Relaxed structures from a DFT study of Sb on C's site at the intrinsic stacking fault on (111) in C (Fd-3m)

They can include metastable forms, forms that only their symmetry keeps from distorting, and reference structures, such as a clean host or a free molecule. Many lattices were held, and may come from another functional. Learned potentials proposed many of the starting structures, and made any amorphous part.

A periodic cell with the fault and a point defect at one site (263 C and 1 Sb atoms, charge +1), relaxed in r2SCAN:
264
Lattice="7.5537 -4.3611 0 0 8.7223 0 0 0 22.6721" pbc="T T T"
C 3.778 -2.181 1.509
C 6.296 -2.18 1.51
C 0.001 0 1.509
C 2.519 0 1.509
C 5.037 0 1.509
C 1.26 2.18 1.509
C 3.778 2.181 1.51
C 6.296 2.181 1.509
C 0.001 4.361 1.509
C 2.519 4.361 1.509
C 5.037 4.361 1.509
C 1.26 6.541 1.51
C 5.036 -2.907 2.021
C 1.26 -0.727 2.021
C 3.777 -0.727 2.02
C 6.295 -0.726 2.021
C 0.001 1.454 2.021
C 2.519 1.454 2.021
C 5.038 1.454 2.021
C 1.26 3.634 2.02
C 3.779 3.635 2.021
C 6.296 3.635 2.02
C 0.001 5.814 2.021
C 2.519 5.814 2.021
C 5.036 -2.907 3.557
C 1.26 -0.727 3.558
C 3.777 -0.726 3.555
C 6.295 -0.726 3.557
C 0.001 1.454 3.558
C 2.52 1.454 3.558
C 5.038 1.454 3.557
C 1.26 3.634 3.556
C 3.779 3.635 3.557
C 6.296 3.635 3.556
C 0.001 5.814 3.557
C 2.519 5.814 3.557
C 6.295 -3.634 4.068
C 2.519 -1.455 4.067
C 5.034 -1.452 4.067
C 1.26 0.727 4.069
C 3.779 0.727 4.068
C 6.296 0.727 4.071
C 0 2.908 4.068
C 2.52 2.908 4.068
C 5.04 2.909 4.067
C 1.26 5.085 4.067
C 3.778 5.088 4.07
C 0.001 7.267 4.068
C 6.293 -3.633 5.603
C 5.033 -1.451 5.603
C 7.552 -1.452 5.603
C 1.26 0.727 5.606
C 3.781 0.728 5.603
C 6.296 0.727 5.61
C 2.522 2.909 5.603
C 5.041 2.91 5.603
C 1.26 5.083 5.603
C 3.778 5.088 5.61
C 0.001 7.265 5.603
C 2.519 7.265 5.603
C 3.777 -2.18 6.121
C 6.287 -2.175 6.109
C 2.523 -0.002 6.112
C 5.036 0.001 6.121
C 1.26 2.184 6.112
C 3.787 2.186 6.109
C 6.297 2.181 6.121
C 0.001 4.36 6.121
C 2.52 4.36 6.121
C 5.038 4.362 6.121
C 7.552 4.359 6.112
C 1.26 6.531 6.109
C 6.281 -2.172 7.638
C 2.527 -0.005 7.644
C 1.26 2.189 7.644
C 3.793 2.189 7.638
C 7.548 4.357 7.644
C 1.26 6.524 7.638
C 5.037 0.002 7.663
C 6.298 2.18 7.663
C 0 4.359 7.663
C 2.521 4.359 7.663
C 5.038 4.363 7.663
C 3.776 6.541 7.663
C 7.526 -2.891 8.128
C 2.548 1.47 8.128
C 1.26 7.962 8.128
C 5.033 -2.905 8.173
C 3.778 -0.727 8.177
C 6.291 -0.725 8.173
C 5.041 1.457 8.173
C 1.26 3.634 8.178
C 3.783 3.636 8.173
C 6.296 3.634 8.178
C 0.002 5.809 8.173
C 2.519 5.81 8.173
C 7.524 -2.89 9.641
C 2.55 1.471 9.641
C 1.26 7.96 9.641
C 5.031 -2.903 9.719
C 3.779 -0.728 9.728
C 6.289 -0.724 9.719
C 5.043 1.458 9.72
C 1.26 3.635 9.728
C 3.785 3.637 9.72
C 6.295 3.633 9.728
C 0.002 5.807 9.719
C 2.518 5.807 9.719
C 1.26 0.727 9.913
C 6.285 -3.628 10.238
C 5.032 -1.452 10.248
C 7.544 -1.448 10.238
C 3.789 0.733 10.238
C 6.296 0.727 10.243
C 2.53 2.913 10.237
C 5.041 2.91 10.248
C 1.26 5.082 10.248
C 3.778 5.088 10.243
C 0.001 7.256 10.237
C 2.519 7.255 10.237
C 5.022 -1.446 11.823
C 7.493 -1.395 11.835
Sb 1.26 0.726 11.802
C 3.86 0.75 11.835
C 6.296 0.726 11.819
C 7.534 2.824 11.835
C 5.051 2.915 11.823
C 2.58 2.966 11.835
C 1.26 5.071 11.823
C 3.778 5.087 11.819
C 6.214 5.111 11.835
C 2.539 7.185 11.835
C 6.262 -0.684 12.346
C 7.534 1.403 12.346
C 5.091 1.46 12.346
C 3.811 3.677 12.346
C 2.54 5.764 12.346
C 4.983 5.821 12.346
C 3.779 -0.728 12.36
C 1.26 3.635 12.36
C 6.295 3.633 12.36
C 7.283 -2.751 12.462
C 2.791 1.61 12.462
C 1.26 7.68 12.462
C 3.775 -0.726 13.93
C 6.284 -0.714 13.926
C 7.549 1.436 13.926
C 5.054 1.457 13.926
C 1.26 3.631 13.93
C 3.789 3.648 13.926
C 6.298 3.635 13.93
C 2.525 5.798 13.926
C 5.019 5.817 13.926
C 7.496 -2.874 13.973
C 2.577 1.487 13.973
C 1.26 7.928 13.973
C 5.032 -1.451 14.444
C 1.26 0.727 14.437
C 5.042 2.91 14.444
C 1.26 5.082 14.444
C 7.542 -1.435 14.467
C 3.8 0.728 14.467
C 6.296 0.726 14.451
C 2.531 2.926 14.467
C 7.545 2.887 14.467
C 3.778 5.088 14.451
C 6.273 5.089 14.467
C 2.529 7.248 14.467
C 5.036 -1.454 15.988
C 7.551 -1.444 15.996
C 1.26 0.726 15.981
C 3.788 0.724 15.996
C 6.296 0.726 15.991
C 2.522 2.917 15.996
C 5.037 2.907 15.988
C 7.548 2.899 15.996
C 1.26 5.087 15.988
C 3.778 5.088 15.991
C 6.285 5.085 15.996
C 2.526 7.26 15.996
C 3.781 -2.183 16.506
C 6.293 -2.18 16.503
C 2.522 -0.002 16.497
C 5.04 -0.002 16.506
C 1.26 2.184 16.497
C 3.78 2.182 16.503
C 6.292 2.178 16.506
C 0 4.364 16.506
C 2.519 4.365 16.506
C 5.033 4.359 16.506
C 7.551 4.359 16.497
C 1.26 6.538 16.503
C 3.779 -2.182 18.041
C 6.295 -2.181 18.039
C 0.001 0 18.036
C 2.519 0 18.036
C 5.038 -0.002 18.041
C 1.26 2.18 18.036
C 3.779 2.181 18.039
C 6.294 2.179 18.041
C 0.001 4.363 18.041
C 2.519 4.363 18.041
C 5.035 4.36 18.041
C 1.26 6.54 18.039
C 1.26 -0.727 18.548
C 3.778 -0.727 18.55
C 0.001 1.453 18.548
C 2.519 1.453 18.548
C 1.26 3.635 18.55
C 6.295 3.634 18.55
C 5.037 -2.908 18.552
C 6.296 -0.727 18.552
C 5.036 1.453 18.552
C 3.777 3.634 18.552
C 0 5.815 18.552
C 2.519 5.815 18.552
C 5.037 -2.908 20.088
C 1.26 -0.727 20.086
C 3.777 -0.727 20.087
C 6.296 -0.727 20.088
C 0.001 1.453 20.086
C 2.519 1.453 20.086
C 5.037 1.453 20.088
C 1.26 3.634 20.087
C 3.778 3.634 20.088
C 6.296 3.634 20.087
C 0.001 5.815 20.088
C 2.519 5.815 20.088
C 6.296 -3.635 20.598
C 2.519 -1.454 20.598
C 5.037 -1.454 20.598
C 1.26 0.727 20.597
C 3.777 0.727 20.598
C 6.296 0.727 20.598
C 0.001 2.907 20.598
C 2.519 2.907 20.598
C 5.037 2.907 20.598
C 1.26 5.088 20.598
C 3.778 5.088 20.598
C 0.001 7.269 20.598
C 6.296 -3.634 22.134
C 2.519 -1.454 22.134
C 5.037 -1.454 22.134
C 1.26 0.727 22.133
C 3.778 0.727 22.134
C 6.296 0.727 22.134
C 0.001 2.907 22.134
C 2.519 2.907 22.134
C 5.037 2.907 22.134
C 1.26 5.088 22.134
C 3.778 5.088 22.134
C 0.001 7.269 22.134
C 3.778 -2.181 22.645
C 6.296 -2.18 22.645
C 0.001 0 22.645
C 2.519 0 22.645
C 5.037 0 22.645
C 1.26 2.18 22.645
C 3.778 2.181 22.645
C 6.296 2.181 22.645
C 0.001 4.361 22.645
C 2.519 4.361 22.645
C 5.037 4.361 22.645
C 1.26 6.541 22.645

A periodic cell with the fault and a point defect at one site (263 C and 1 Sb atoms, charge +1), relaxed in r2SCAN:
264
Lattice="7.5537 -4.3611 0 0 8.7223 0 0 0 22.6721" pbc="T T T"
C 3.777 -2.18 1.505
C 6.295 -2.181 1.506
C 0.001 0 1.505
C 2.518 0 1.505
C 5.036 0 1.505
C 1.259 2.18 1.505
C 3.777 2.181 1.506
C 6.295 2.181 1.505
C 0 4.361 1.505
C 2.518 4.361 1.505
C 5.037 4.361 1.505
C 1.259 6.542 1.506
C 5.036 -2.907 2.017
C 1.259 -0.727 2.017
C 3.776 -0.726 2.015
C 6.295 -0.727 2.017
C 0.001 1.453 2.017
C 2.518 1.454 2.017
C 5.036 1.454 2.017
C 1.259 3.633 2.015
C 3.778 3.635 2.017
C 6.296 3.635 2.015
C 0 5.814 2.017
C 2.518 5.815 2.017
C 3.776 -0.726 3.55
C 1.259 3.632 3.55
C 6.297 3.635 3.55
C 5.035 -2.907 3.553
C 1.259 -0.727 3.555
C 6.294 -0.726 3.553
C 0.001 1.454 3.555
C 2.518 1.454 3.555
C 5.037 1.454 3.553
C 3.778 3.635 3.553
C 0 5.814 3.553
C 2.518 5.814 3.553
C 6.295 -3.634 4.064
C 2.518 -1.454 4.064
C 5.031 -1.451 4.06
C 1.259 0.727 4.069
C 3.777 0.727 4.064
C 6.295 0.727 4.065
C 0 2.908 4.064
C 2.519 2.908 4.064
C 5.041 2.91 4.06
C 1.259 5.083 4.06
C 3.777 5.088 4.065
C 0 7.268 4.064
C 6.292 -3.632 5.6
C 7.551 -1.452 5.6
C 5.028 -1.449 5.593
C 1.26 0.727 5.61
C 3.781 0.729 5.6
C 6.295 0.727 5.604
C 2.522 2.909 5.6
C 5.045 2.912 5.593
C 1.26 5.078 5.593
C 3.778 5.088 5.604
C 0.001 7.265 5.6
C 2.518 7.265 5.6
C 6.279 -2.171 6.097
C 2.521 -0.001 6.117
C 5.035 0.003 6.115
C 1.26 2.183 6.116
C 3.794 2.19 6.097
C 6.299 2.181 6.115
C -0.001 4.358 6.114
C 2.52 4.358 6.114
C 5.038 4.364 6.115
C 7.552 4.36 6.117
C 1.26 6.522 6.097
C 3.774 6.542 6.115
C 6.265 -2.163 7.617
C 3.808 2.198 7.617
C 1.26 6.506 7.617
C 2.53 -0.007 7.657
C 5.036 0.006 7.657
C 7.549 -0.003 7.657
C 1.259 2.194 7.657
C 6.301 2.178 7.657
C 2.524 4.358 7.657
C 5.037 4.367 7.657
C 7.542 4.354 7.657
C 3.772 6.539 7.657
C 7.498 -2.875 8.126
C 2.575 1.486 8.125
C 1.26 7.931 8.125
C 3.782 -0.729 8.176
C 6.284 -0.717 8.17
C 7.551 1.439 8.17
C 5.051 1.458 8.17
C 1.26 3.639 8.176
C 3.789 3.645 8.17
C 6.291 3.632 8.177
C 2.521 5.8 8.17
C 5.022 5.82 8.17
C 7.287 -2.753 9.621
C 2.786 1.608 9.621
C 1.26 7.687 9.621
C 3.78 -0.728 9.722
C 6.262 -0.687 9.73
C 7.537 1.405 9.729
C 5.088 1.463 9.73
C 1.26 3.637 9.722
C 6.293 3.633 9.722
C 3.811 3.674 9.729
C 2.536 5.766 9.73
C 4.985 5.824 9.729
C 7.493 -1.395 10.241
C 3.859 0.751 10.241
C 7.534 2.825 10.241
C 2.58 2.966 10.241
C 6.214 5.112 10.241
C 2.539 7.186 10.241
C 5.023 -1.446 10.254
Sb 1.26 0.727 10.271
C 6.296 0.727 10.25
C 5.05 2.915 10.254
C 1.26 5.072 10.254
C 3.778 5.088 10.25
C 6.285 -3.629 11.839
C 5.033 -1.452 11.828
C 7.544 -1.448 11.839
C 3.788 0.733 11.839
C 6.296 0.727 11.828
C 2.529 2.914 11.839
C 5.04 2.909 11.828
C 1.26 5.084 11.828
C 3.778 5.088 11.828
C 0.001 7.257 11.839
C 2.519 7.257 11.839
C 1.26 0.727 12.152
C 5.031 -2.905 12.358
C 7.527 -2.892 12.438
C 3.779 -0.728 12.352
C 6.29 -0.723 12.358
C 2.546 1.47 12.438
C 5.043 1.456 12.358
C 1.26 3.636 12.352
C 3.783 3.638 12.358
C 6.294 3.633 12.352
C 0 5.808 12.358
C 2.519 5.808 12.358
C 1.26 7.963 12.438
C 5.031 -2.905 13.927
C 3.775 -0.725 13.927
C 6.291 -0.723 13.927
C 5.042 1.456 13.927
C 1.26 3.631 13.927
C 3.782 3.638 13.927
C 6.298 3.636 13.927
C 0 5.809 13.927
C 2.519 5.809 13.927
C 7.529 -2.893 13.977
C 2.545 1.469 13.977
C 1.26 7.965 13.977
C 5.033 -1.452 14.443
C 6.296 0.727 14.444
C 5.04 2.909 14.443
C 1.26 5.085 14.443
C 3.778 5.088 14.444
C 7.548 -1.444 14.46
C 1.26 0.727 14.477
C 3.789 0.728 14.46
C 2.525 2.917 14.46
C 7.55 2.898 14.46
C 6.284 5.089 14.46
C 2.524 7.259 14.46
C 5.036 -1.453 15.984
C 1.26 0.727 15.999
C 3.784 0.725 15.992
C 6.295 0.727 15.985
C -0.001 2.914 15.992
C 2.52 2.914 15.992
C 5.037 2.908 15.984
C 7.549 2.903 15.993
C 1.26 5.087 15.984
C 3.778 5.088 15.985
C 6.289 5.086 15.992
C 2.524 7.264 15.992
C 3.78 -2.182 16.5
C 6.294 -2.18 16.499
C 2.522 -0.002 16.503
C 5.039 -0.001 16.501
C 1.26 2.184 16.503
C 3.779 2.182 16.499
C 6.293 2.179 16.501
C 0 4.364 16.5
C 2.519 4.364 16.501
C 5.034 4.36 16.5
C 7.551 4.359 16.503
C 1.26 6.54 16.499
C 3.779 -2.182 18.037
C 6.295 -2.18 18.036
C 2.52 -0.001 18.037
C 5.038 -0.001 18.037
C 1.26 2.182 18.037
C 3.778 2.181 18.036
C 6.294 2.18 18.037
C 0.001 4.363 18.037
C 2.519 4.363 18.037
C 5.035 4.36 18.037
C 1.26 6.541 18.036
C -0.001 8.721 18.038
C 5.037 -2.908 18.548
C 1.26 -0.727 18.547
C 3.779 -0.728 18.548
C 6.296 -0.727 18.548
C 0 1.454 18.547
C 2.519 1.454 18.547
C 5.036 1.453 18.548
C 1.26 3.636 18.548
C 3.777 3.635 18.548
C 6.294 3.634 18.548
C 0 5.815 18.548
C 2.519 5.815 18.548
C 5.037 -2.908 20.084
C 1.26 -0.727 20.083
C 3.778 -0.727 20.084
C 6.296 -0.727 20.084
C 0 1.454 20.083
C 2.519 1.454 20.083
C 5.036 1.453 20.084
C 1.26 3.635 20.084
C 3.777 3.634 20.084
C 6.295 3.634 20.084
C 0.001 5.815 20.084
C 2.519 5.815 20.084
C 6.295 -3.634 20.595
C 2.519 -1.454 20.595
C 5.037 -1.454 20.595
C 1.26 0.727 20.594
C 3.777 0.727 20.595
C 6.295 0.727 20.595
C 0.001 2.908 20.595
C 2.519 2.907 20.595
C 5.036 2.907 20.595
C 1.26 5.088 20.595
C 3.777 5.088 20.595
C 0.001 7.268 20.595
C 6.295 -3.634 22.131
C 2.518 -1.454 22.131
C 5.036 -1.454 22.131
C 1.259 0.727 22.13
C 3.777 0.727 22.131
C 6.295 0.727 22.13
C 0 2.907 22.131
C 2.518 2.907 22.131
C 5.036 2.907 22.131
C 1.259 5.088 22.131
C 3.777 5.088 22.13
C 0 7.269 22.131
C 3.777 -2.181 22.641
C 6.295 -2.181 22.642
C 0.001 0 22.641
C 2.518 0 22.641
C 5.036 0 22.641
C 1.259 2.18 22.641
C 3.777 2.181 22.642
C 6.295 2.18 22.642
C 0 4.361 22.641
C 2.518 4.361 22.641
C 5.036 4.361 22.641
C 1.259 6.542 22.642

A periodic cell with the fault and a point defect at one site (263 C and 1 Sb atoms, charge +1), relaxed in r2SCAN:
264
Lattice="7.5537 -4.3611 0 0 8.7223 0 0 0 22.6721" pbc="T T T"
C 3.777 -2.182 1.501
C 6.294 -2.18 1.501
C 0.001 0 1.499
C 2.518 -0.001 1.501
C 5.036 0 1.499
C 1.259 2.181 1.501
C 3.778 2.181 1.501
C 6.296 2.181 1.501
C 0 4.362 1.501
C 2.518 4.361 1.499
C 5.037 4.362 1.501
C 1.259 6.541 1.501
C 5.036 -2.908 2.013
C 3.778 -0.728 2.011
C 6.293 -0.726 2.011
C -0.001 1.454 2.011
C 2.518 1.454 2.013
C 5.037 1.454 2.011
C 1.259 3.635 2.011
C 3.778 3.635 2.011
C 6.297 3.636 2.011
C 0 5.815 2.013
C 2.518 5.812 2.011
C 1.259 7.994 2.011
C 7.551 -2.906 3.547
C 3.778 -0.73 3.547
C 6.291 -0.725 3.546
C 5.039 1.455 3.547
C 1.257 3.636 3.547
C 3.78 3.636 3.547
C 6.299 3.636 3.546
C 2.518 5.81 3.546
C 1.259 7.992 3.547
C 5.036 -2.907 3.552
C 2.518 1.454 3.55
C 0 5.815 3.552
C 6.295 -3.634 4.063
C 5.036 -1.454 4.063
C 7.545 -1.449 4.052
C 1.256 0.725 4.057
C 3.781 0.725 4.057
C 6.295 0.728 4.063
C 2.518 2.912 4.057
C 5.045 2.913 4.052
C 1.259 5.088 4.063
C 3.778 5.088 4.063
C 0.001 7.268 4.063
C 2.518 7.259 4.052
C 6.294 -3.633 5.606
C 5.036 -1.455 5.606
C 7.54 -1.445 5.581
C 1.251 0.722 5.589
C 3.786 0.722 5.59
C 6.296 0.728 5.606
C 2.518 2.917 5.589
C 5.051 2.916 5.582
C 1.258 5.088 5.606
C 3.779 5.088 5.606
C 0.001 7.267 5.606
C 2.518 7.252 5.581
C 6.293 -2.18 6.117
C 2.518 -0.034 6.073
C 5.041 -0.003 6.118
C 7.552 0.002 6.117
C 1.23 2.197 6.073
C 3.807 2.197 6.073
C 6.298 2.182 6.117
C 2.518 4.366 6.118
C 5.038 4.363 6.117
C 7.55 4.359 6.118
C 1.259 6.539 6.117
C 3.778 6.539 6.117
C 2.518 -0.033 7.587
C 1.23 2.197 7.587
C 3.806 2.197 7.587
C 3.779 -2.182 7.665
C 6.293 -2.182 7.665
C 5.046 -0.005 7.666
C 6.297 2.18 7.665
C 0.001 4.363 7.665
C 2.518 4.372 7.666
C 5.036 4.363 7.665
C 7.545 4.356 7.666
C 1.258 6.541 7.665
C 2.518 1.454 7.855
C 5.036 -2.907 8.184
C 7.543 -2.917 8.179
C 3.791 -0.732 8.179
C 6.304 -0.732 8.189
C 5.048 1.444 8.179
C 1.262 3.649 8.179
C 3.775 3.649 8.179
C 6.286 3.629 8.189
C 0.001 5.815 8.184
C 2.518 5.825 8.189
C 1.246 7.99 8.179
C 5.036 -2.907 9.736
C 6.309 -0.735 9.74
Sb 2.518 1.454 9.737
C 6.282 3.626 9.741
C 0 5.815 9.736
C 2.518 5.83 9.74
C 7.473 -2.927 9.753
C 3.835 -0.787 9.753
C 5.117 1.434 9.753
C 1.236 3.714 9.753
C 3.801 3.714 9.753
C 1.202 7.935 9.753
C 5.068 -1.497 10.26
C 7.552 -1.453 10.276
C 6.349 0.721 10.26
C 5.038 2.908 10.276
C 7.523 2.864 10.26
C 1.238 5.137 10.26
C 3.799 5.137 10.26
C 6.242 5.082 10.26
C 2.518 7.266 10.276
C 0.986 0.569 10.382
C 4.051 0.569 10.382
C 2.518 3.224 10.381
C 2.518 -1.451 11.846
C 5.047 -1.468 11.841
C 6.313 0.724 11.841
C 0.003 2.906 11.846
C 5.034 2.906 11.846
C 7.543 2.893 11.841
C 1.253 5.105 11.841
C 3.784 5.105 11.841
C 6.278 5.085 11.841
C 1.199 0.692 11.89
C 3.837 0.692 11.89
C 2.518 2.977 11.89
C 5.036 -2.908 12.369
C 7.531 -2.908 12.388
C 3.789 -0.746 12.388
C 6.3 -0.73 12.363
C 2.518 1.454 12.359
C 5.059 1.453 12.388
C 6.291 3.631 12.363
C 1.249 3.654 12.388
C 3.788 3.654 12.388
C 0 5.815 12.369
C 2.518 5.82 12.363
C 1.247 7.976 12.388
C 5.036 -2.908 13.932
C 7.545 -2.905 13.939
C 3.779 -0.737 13.939
C 6.294 -0.727 13.929
C 2.518 1.454 13.926
C 5.046 1.456 13.939
C 1.252 3.641 13.938
C 3.784 3.641 13.939
C 6.296 3.635 13.929
C 0 5.815 13.932
C 2.518 5.814 13.929
C 1.257 7.986 13.939
C 1.257 0.725 14.445
C 3.78 0.725 14.445
C 2.518 2.91 14.445
C 5.038 -1.456 14.45
C 7.55 -1.452 14.452
C 6.298 0.726 14.45
C 5.04 2.91 14.452
C 7.552 2.905 14.45
C 1.258 5.091 14.45
C 3.778 5.091 14.45
C 6.292 5.087 14.45
C 2.518 7.264 14.452
C 5.037 -1.455 15.985
C 7.553 -1.453 15.985
C 1.259 0.727 15.982
C 3.777 0.727 15.982
C 6.296 0.726 15.985
C 2.518 2.907 15.982
C 5.037 2.908 15.985
C 7.553 2.907 15.985
C 1.259 5.09 15.985
C 3.777 5.089 15.985
C 6.294 5.087 15.985
C 2.518 7.267 15.985
C 3.778 -2.181 16.497
C 6.295 -2.181 16.497
C 0 0 16.494
C 2.518 0 16.494
C 5.037 0 16.494
C 1.259 2.181 16.494
C 3.777 2.181 16.494
C 6.295 2.18 16.497
C 0.001 4.361 16.497
C 2.518 4.362 16.494
C 5.036 4.361 16.497
C 1.259 6.542 16.497
C 3.777 -2.18 18.032
C 6.295 -2.181 18.032
C 0 0 18.031
C 2.518 0 18.031
C 5.036 0 18.031
C 1.259 2.18 18.031
C 3.777 2.18 18.03
C 6.295 2.18 18.032
C 0 4.361 18.032
C 2.518 4.361 18.031
C 5.036 4.361 18.032
C 1.259 6.542 18.032
C 5.036 -2.908 18.543
C 1.259 -0.727 18.542
C 3.777 -0.727 18.542
C 6.295 -0.727 18.543
C 0 1.454 18.542
C 2.518 1.454 18.542
C 5.036 1.454 18.542
C 1.259 3.634 18.542
C 3.777 3.634 18.542
C 6.295 3.634 18.542
C 0 5.815 18.543
C 2.518 5.815 18.543
C 5.036 -2.908 20.079
C 1.259 -0.727 20.078
C 3.777 -0.727 20.079
C 6.295 -0.727 20.079
C 0 1.454 20.078
C 2.518 1.454 20.078
C 5.036 1.454 20.079
C 1.259 3.634 20.078
C 3.777 3.634 20.078
C 6.295 3.634 20.079
C 0 5.815 20.079
C 2.518 5.815 20.079
C 6.295 -3.634 20.589
C 2.518 -1.454 20.589
C 5.036 -1.454 20.589
C 1.259 0.727 20.589
C 3.777 0.727 20.589
C 6.295 0.727 20.589
C 0 2.907 20.589
C 2.518 2.907 20.589
C 5.036 2.907 20.589
C 1.259 5.088 20.589
C 3.777 5.088 20.589
C 0 7.269 20.589
C 6.295 -3.634 22.125
C 2.518 -1.454 22.126
C 5.036 -1.454 22.125
C 1.259 0.727 22.125
C 3.777 0.727 22.125
C 6.295 0.727 22.125
C 0 2.907 22.126
C 2.518 2.907 22.125
C 5.036 2.907 22.126
C 1.259 5.088 22.125
C 3.777 5.088 22.125
C 0.001 7.268 22.125
C 3.777 -2.181 22.637
C 6.295 -2.181 22.636
C 0.001 0 22.636
C 2.518 0 22.637
C 5.036 0 22.636
C 1.259 2.181 22.637
C 3.777 2.181 22.637
C 6.295 2.181 22.637
C 0 4.361 22.637
C 2.518 4.361 22.636
C 5.036 4.361 22.636
C 1.259 6.541 22.637
